Relaxed crystal structures

Sn5Se4 (P21/c), relaxed in r2SCAN+rVV10:
{"group": "P2_1/c", "cell": {"a": 7.654, "b": 5.778, "c": 12.435, "beta": 109.32}, "sites": [["Sn", "2a", 0, 0, 0], ["Sn", "4e", 0.1825, 0.173, 0.7028], ["Sn", "4e", 0.3553, 0.7354, 1.0292], ["Se", "4e", 0.0967, 0.1333, 0.372], ["Se", "4e", 0.4298, 0.6148, 0.343]]}

SnSe2 (I-42d), relaxed in r2SCAN+rVV10:
{"group": "I-42d", "cell": {"a": 5.819, "c": 10.799}, "sites": [["Sn", "4a", 0, 0, 0], ["Se", "8d", 0.2738, 0.25, 0.125]]}

SnSe2 (I41/acd), relaxed in r2SCAN+rVV10:
{"group": "I4_1/acd", "origin": 2, "cell": {"a": 11.371, "c": 22.386}, "sites": [["Sn", "32g", 0.3729, 0.3681, 0.0629], ["Se", "16d", 0, 0.25, 0.0092], ["Se", "16e", 0.2426, 0, 0.25], ["Se", "32g", 0.2349, 0.2393, 0.1244]]}

Sn4Se9 (P-3m1), relaxed in r2SCAN+rVV10:
{"group": "P-3m1", "cell": {"a": 11.473, "c": 5.926}, "sites": [["Sn", "6g", 0.3295, 0, 0], ["Sn", "2d", "1/3", "2/3", -0.0107], ["Se", "6i", 0.1072, 0.8928, 0.2555], ["Se", "6i", 0.4437, 0.5563, 0.2576], ["Se", "6i", 0.7793, 0.2207, 0.2723]]}

Sn4Se9 (C2/m), relaxed in r2SCAN+rVV10:
{"group": "C2/m", "cell": {"a": 20.263, "b": 10.947, "c": 6.316, "beta": 90.94}, "sites": [["Sn", "4g", 0, 0.1857, 0], ["Sn", "4i", 0.1601, 0, 0.9904], ["Sn", "8j", 0.1707, 0.3435, 0.0047], ["Se", "4i", 0.0508, 0, 0.7494], ["Se", "4i", 0.263, 0, 0.254], ["Se", "4i", 0.3719, 0, 0.7274], ["Se", "8j", 0.0618, 0.3902, 0.7405], ["Se", "8j", 0.1062, 0.1761, 0.2474], ["Se", "8j", 0.2136, 0.1738, 0.7465]]}

SnSe (Fm-3m), relaxed in r2SCAN+rVV10:
{"group": "Fm-3m", "cell": {"a": 5.984}, "sites": [["Sn", "4a", 0, 0, 0], ["Se", "4b", 0.5, 0.5, 0.5]]}

SnSe (P213), relaxed in r2SCAN+rVV10:
{"group": "P2_13", "cell": {"a": 12.102}, "sites": [["Sn", "4a", 0.0279, 0.0279, 0.0279], ["Sn", "4a", 0.4741, 0.4741, 0.4741], ["Sn", "12b", 0.0065, 0.2785, 0.7188], ["Sn", "12b", 0.0203, 0.2718, 0.2195], ["Se", "4a", 0.2889, 0.2889, 0.2889], ["Se", "4a", 0.7038, 0.7038, 0.7038], ["Se", "12b", 0.0015, 0.302, 0.4453], ["Se", "12b", 0.0026, 0.8008, 0.5549]]}

SnSe4 (I-42d), relaxed in r2SCAN+rVV10:
{"group": "I-42d", "cell": {"a": 8.153, "c": 8.663}, "sites": [["Sn", "4a", 0, 0, 0], ["Se", "16e", 0.2464, 0.1111, 0.1582]]}

SnSe2 (Fd-3m), relaxed in r2SCAN+rVV10:
{"group": "Fd-3m", "origin": 2, "cell": {"a": 10.843}, "sites": [["Sn", "16d", 0.5, 0.5, 0.5], ["Se", "32e", 0.2499, 0.2499, 0.2499]]}

SnSe2 (Fdd2), relaxed in r2SCAN+rVV10:
{"group": "Fdd2", "cell": {"a": 13.2, "b": 25.024, "c": 7.439}, "sites": [["Sn", "8a", 0, 0, 0], ["Sn", "16b", 0.1158, 0.1408, -0.0224], ["Se", "16b", 0.0404, 0.0775, 0.2109], ["Se", "16b", 0.1658, 0.9858, 0.8307], ["Se", "16b", 0.0503, 0.1288, 0.6601]]}

SnSe2 (Pna21), relaxed in r2SCAN:
{"group": "Pna2_1", "cell": {"a": 6.804, "b": 8.561, "c": 6.642}, "sites": [["Sn", "4a", 0.0801, 0.123, 0.375], ["Se", "4a", 0.0642, 0.1356, 0.9905], ["Se", "4a", 0.0687, 0.6252, 0.0101]]}

SnSe2 (Pca21), relaxed in r2SCAN+rVV10:
{"group": "Pca2_1", "cell": {"a": 6.779, "b": 8.233, "c": 13.112}, "sites": [["Sn", "4a", 0.8956, 0.8732, 0], ["Sn", "4a", 0.2653, 0.3749, 0.249], ["Se", "4a", 0.2443, 0.8676, 0.0722], ["Se", "4a", 0.2259, 0.3876, 0.0561], ["Se", "4a", 0.6166, 0.3632, 0.3168], ["Se", "4a", 0.6084, 0.8902, 0.3056]]}
